Relaxed surfaces of Ge3SiIn2S2 (P3m1)

Miller indices refer to the conventional cell with roughly a = 3.9 Å, c = 14.6 Å. A slab's termination, or an adsorbate's site, needn't be the most stable one. Unless it was free, the lattice is the bulk crystal's, which may come from another functional.

A (0001) slab (3 Ge, 2 In, 2 S and 1 Si atoms), relaxed in r2SCAN+rVV10 with the first 4 atoms held:
8
Lattice="3.9186 0 0 -1.9593 3.3936 0 0 0 25.9177" pbc="T T F"
Ge 0 2.262 10.919
Ge 0 0 11.772
Ge 0 0 14.238
Si 0 2.262 15.032
S 0 0 7.166
In 0 2.262 8.301
In 0 2.262 17.617
S 1.959 1.131 18.75

A (11-20) slab (18 Ge, 12 In, 12 S and 6 Si atoms), relaxed in r2SCAN+rVV10:
48
Lattice="6.7872 0 0 0 14.5305 0 0 0 24.1365" pbc="T T F"
Ge 5.959 12.512 6.623
Si 5.811 1.961 6.877
S 1.112 5.746 7.134
S 3.312 8.79 7.09
In 5.9 4.454 7.511
In 5.31 10.089 7.46
Ge 3.876 13.246 7.647
Ge 3.821 1.173 7.787
Ge 6.722 1.232 9.043
In 2.233 4.727 9.042
In 2.169 9.677 9.048
Ge 6.667 13.283 8.967
S 4.507 5.778 9.148
S 6.655 8.685 9.115
Ge 2.172 12.322 9.132
Si 2.173 2.125 9.175
Si 5.618 2.019 11.046
Ge 5.593 12.436 11.016
Ge 3.345 1.233 11.108
In 5.599 4.618 11.115
S 1.076 5.729 11.095
S 3.313 8.69 11.103
In 5.579 9.8 11.1
Ge 3.3 13.279 11.109
Ge 6.739 1.233 13.028
In 2.205 4.618 13.022
S 4.47 5.729 13.041
S 6.707 8.69 13.034
In 2.186 9.8 13.036
Ge 6.694 13.279 13.028
Si 2.224 2.019 13.091
Ge 2.2 12.436 13.121
Si 5.567 2.125 14.961
S 1.113 5.778 14.989
S 3.261 8.685 15.022
Ge 5.565 12.322 15.005
Ge 3.328 1.232 15.094
In 5.626 4.727 15.094
In 5.562 9.677 15.089
Ge 3.274 13.283 15.169
Ge 0.428 1.173 16.349
Ge 0.483 13.246 16.49
In 2.506 4.454 16.625
In 1.917 10.089 16.676
S 4.505 5.746 17.002
S 6.705 8.79 17.046
Si 2.418 1.961 17.259
Ge 2.566 12.512 17.513

A (01-12) slab (12 Ge, 8 In, 8 S and 4 Si atoms), relaxed in r2SCAN+rVV10 with the first 9 atoms held:
32
Lattice="3.9186 0 0 0 16.0375 0 0 0 27.5071" pbc="T T F"
Ge 1.959 0.32 11.693
Ge 0 0.025 13.079
In 1.959 7.53 13.319
S 1.959 12.187 13.641
Ge 0 3.99 13.724
S 0 9.033 13.866
In 0 13.69 14.188
Si 1.959 5.189 14.413
Ge 0 1.756 14.768
Ge 0 1.039 7.276
In 1.959 4.561 7.656
S 0 6.141 7.754
Si 1.959 2.065 8.262
Ge 0 15.382 8.968
Ge 1.959 14.459 10.038
In 0 6.167 10.357
S 0 10.764 10.354
Ge 1.959 2.556 10.638
S 1.959 7.662 10.782
In 1.959 11.972 11.091
Si 0 3.763 11.332
Ge 1.959 1.478 16.189
In 0 9.242 16.436
S 0 13.581 16.716
Ge 1.959 5.291 16.87
Si 0 6.635 16.894
S 1.959 10.407 17.22
In 1.959 15.077 17.181
Ge 1.959 3.105 18.014
Ge 0 3.413 19.562
S 1.959 15.215 19.733
In 0 0.811 19.794

A (10-11) slab (12 Ge, 8 In, 8 S and 4 Si atoms), relaxed in r2SCAN+rVV10 with the first 13 atoms held:
32
Lattice="3.9186 0 0 1.9593 14.9215 0 0 0 27.1437" pbc="T T F"
Ge 1.959 12.178 11.521
In 3.919 8.539 11.833
S 1.959 4.306 12.006
Ge 1.959 14.579 12.082
Ge 3.919 11.09 12.429
Si 1.959 0.174 13.364
S 3.919 6.925 13.779
In 1.959 2.691 13.952
Ge 3.919 11.406 14.826
In 1.959 7.768 15.138
S 3.919 3.535 15.311
Ge 3.919 13.807 15.387
Ge 1.959 10.318 15.733
S 3.919 8.594 7.08
In 1.959 3.063 7.47
S 3.919 4.514 8.38
In 1.959 9.17 8.352
Ge 3.919 13.113 8.614
Ge 1.959 0.569 8.794
Ge 1.959 11.802 9.036
Si 3.919 0.954 10.109
S 1.959 7.727 10.503
In 3.919 3.462 10.661
Si 1.959 14.302 16.544
In 3.919 1.81 17.165
S 1.959 6.378 17.276
In 3.919 7.749 18.234
Ge 1.959 10.733 18.246
Ge 1.959 13.241 18.653
S 1.959 1.659 18.866
Si 3.919 14.395 19.437
Ge 3.919 9.978 19.607
